Relaxed structures: Fm-3m Ag(110) on Pnma PrScO3(001)

4 cells of Ag(110) on 1 of PrScO3(001), with [1-10] along [100]; the film is strained by +0.5% and −1.6% in the plane and +0.9% along its normal. The learned potential PET-MAD placed the film on the substrate, for up to three pairs of terminations. DFT then relaxed up to 6 Å on each side of the interface, with the rest of the substrate held and the rest of the film rigid, and the same atoms of each slab alone.

The interface (32 Ag, 42 O, 14 Pr and 14 Sc atoms), relaxed in r2SCAN+rVV10:
102
Lattice="5.8046 0 0 0 8.0379 0 0 0 44.8" pbc="T T F"
O 2.038 0.124 7.045
O 2.036 3.898 7.043
O 0.098 6.031 7.478
Pr 2.793 6.033 7.769
Pr 3.079 2.016 7.869
Sc 0.213 4.066 7.939
Sc 0.214 7.996 7.94
O 5.55 2.012 8.067
O 4.132 4.41 9.049
O 4.135 7.643 9.051
O 1.125 4.326 9.685
O 1.126 7.727 9.683
O 2.69 2.011 10.164
Pr 5.515 6.028 10.623
Sc 2.928 4.026 10.721
Sc 2.928 8.033 10.721
Pr 0.275 2.011 10.772
O 3.104 6.03 11.276
O 4.631 0.45 11.871
O 4.63 3.569 11.872
O 1.736 0.442 12.419
O 1.736 3.577 12.419
O 0.213 6.028 12.957
Sc 0 0 13.54
Pr 3.215 2.01 13.462
Sc 0 4.019 13.54
Pr 2.59 6.028 13.619
O 5.592 2.01 14.124
O 4.069 4.461 14.661
O 4.069 7.596 14.661
O 1.167 4.461 15.224
O 1.167 7.596 15.224
O 2.689 2.01 15.761
Sc 2.902 0 16.345
Sc 2.902 4.019 16.345
Pr 5.492 6.028 16.266
Pr 0.312 2.01 16.423
O 3.115 6.028 16.928
O 4.638 0.442 17.465
O 4.638 3.577 17.465
O 1.736 0.442 18.028
O 1.736 3.577 18.028
O 0.213 6.028 18.565
Sc 0 0 19.149
Pr 3.215 2.01 19.07
Sc 0 4.019 19.149
Pr 2.59 6.028 19.227
O 5.592 2.01 19.732
O 4.069 4.461 20.27
O 4.069 7.596 20.27
O 1.2 4.454 20.814
O 1.2 7.603 20.814
O 2.706 2.01 21.406
Pr 5.483 6.028 21.856
Sc 2.899 0.013 21.955
Sc 2.899 4.006 21.955
Pr 0.331 2.009 22.057
O 3.081 6.028 22.517
O 4.763 0.237 22.888
O 4.763 3.782 22.887
O 1.745 0.429 23.706
O 1.745 3.59 23.706
O 0.258 6.029 24.349
Sc 5.65 0.025 24.642
Sc 5.65 3.994 24.642
Pr 2.63 6.029 24.755
Pr 3.035 2.01 25.045
O 5.457 2.01 24.971
O 3.851 4.236 25.591
O 3.852 7.821 25.592
Ag 1.427 0.007 27.695
Ag 1.426 4.035 27.696
Ag 4.354 4.076 27.722
Ag 4.354 8.003 27.722
Ag 2.88 2.02 29.026
Ag 5.786 2.02 29.041
Ag 0.008 6.04 29.091
Ag 2.862 6.04 29.113
Ag 4.338 0.021 30.537
Ag 4.338 4.021 30.537
Ag 1.43 0.03 30.567
Ag 1.431 4.011 30.567
Ag 2.882 2.021 32.001
Ag 5.781 2.021 32.002
Ag 2.881 6.04 32.006
Ag 5.786 6.04 32.01
Ag 1.429 0.011 33.48
Ag 4.332 0.011 33.48
Ag 1.429 4.03 33.48
Ag 4.332 4.03 33.48
Ag 2.884 2.021 34.917
Ag 5.786 2.021 34.917
Ag 2.884 6.04 34.917
Ag 5.786 6.04 34.917
Ag 1.432 0.012 36.419
Ag 4.334 0.012 36.419
Ag 1.432 4.031 36.419
Ag 4.334 4.031 36.419
Ag 2.881 2.021 37.765
Ag 5.783 2.021 37.765
Ag 2.881 6.04 37.765
Ag 5.783 6.04 37.765

The slab of Pnma PrScO3(001) alone (42 O, 14 Pr and 14 Sc atoms), relaxed in r2SCAN+rVV10:
70
Lattice="5.8046 0 0 0 8.0379 0 0 0 32" pbc="T T F"
O 2.038 0.124 6.702
O 2.036 3.898 6.7
O 0.098 6.031 7.135
Pr 2.793 6.033 7.426
Pr 3.079 2.016 7.526
Sc 0.213 4.066 7.597
Sc 0.214 7.996 7.598
O 5.55 2.012 7.724
O 4.132 4.41 8.706
O 4.135 7.643 8.709
O 1.125 4.326 9.342
O 1.126 7.727 9.34
O 2.69 2.011 9.821
Pr 5.515 6.028 10.28
Pr 0.275 2.011 10.43
Sc 2.928 4.026 10.379
Sc 2.928 8.033 10.378
O 3.104 6.03 10.933
O 4.631 0.45 11.528
O 4.63 3.569 11.529
O 1.736 0.442 12.077
O 1.736 3.577 12.077
O 0.213 6.028 12.614
Pr 3.215 2.01 13.119
Sc 0 0 13.198
Sc 0 4.019 13.198
Pr 2.59 6.028 13.276
O 5.592 2.01 13.781
O 4.069 4.461 14.319
O 4.069 7.596 14.319
O 1.167 4.461 14.881
O 1.167 7.596 14.881
O 2.689 2.01 15.418
Pr 5.492 6.028 15.923
Sc 2.902 0 16.002
Sc 2.902 4.019 16.002
Pr 0.312 2.01 16.081
O 3.115 6.028 16.585
O 4.638 0.442 17.123
O 4.638 3.577 17.123
O 1.736 0.442 17.685
O 1.736 3.577 17.685
O 0.213 6.028 18.223
Pr 3.215 2.01 18.728
Sc 0 0 18.806
Sc 0 4.019 18.806
Pr 2.59 6.028 18.885
O 5.592 2.01 19.39
O 4.069 4.461 19.927
O 4.069 7.596 19.927
O 1.187 4.48 20.467
O 1.186 7.576 20.468
O 2.688 2.009 21.044
Sc 2.889 0.018 21.616
Sc 2.889 4 21.616
Pr 5.519 6.028 21.573
Pr 0.31 2.009 21.675
O 3.135 6.028 22.201
O 4.705 0.336 22.622
O 4.705 3.682 22.622
O 1.627 0.356 23.253
O 1.627 3.662 23.253
O 0.181 6.028 24.234
Sc 5.508 0.079 24.398
Sc 5.508 3.939 24.398
Pr 2.635 6.028 24.422
Pr 2.602 2.009 24.706
O 0.244 2.009 25.029
O 3.698 4.101 25.249
O 3.698 7.955 25.249

The strained slab of Fm-3m Ag(110) alone (32 Ag atoms), relaxed in r2SCAN+rVV10:
32
Lattice="5.8046 0 0 0 8.0379 0 0 0 23.04" pbc="T T F"
Ag 1.41 0.013 6.506
Ag 4.313 0.013 6.506
Ag 1.41 4.032 6.506
Ag 4.313 4.032 6.506
Ag 2.863 2.022 7.854
Ag 5.766 2.022 7.854
Ag 2.863 6.04 7.854
Ag 5.766 6.04 7.854
Ag 1.413 0.011 9.354
Ag 4.315 0.011 9.354
Ag 1.413 4.03 9.354
Ag 4.315 4.03 9.354
Ag 2.863 2.021 10.791
Ag 5.765 2.021 10.791
Ag 2.863 6.04 10.791
Ag 5.765 6.04 10.791
Ag 1.411 0.011 12.249
Ag 4.313 0.011 12.249
Ag 1.411 4.03 12.249
Ag 4.313 4.03 12.249
Ag 2.865 2.02 13.686
Ag 5.768 2.02 13.686
Ag 2.865 6.039 13.686
Ag 5.768 6.039 13.686
Ag 1.413 0.011 15.187
Ag 4.315 0.011 15.187
Ag 1.413 4.03 15.187
Ag 4.315 4.03 15.187
Ag 2.862 2.021 16.534
Ag 5.764 2.021 16.534
Ag 2.862 6.039 16.534
Ag 5.764 6.039 16.534
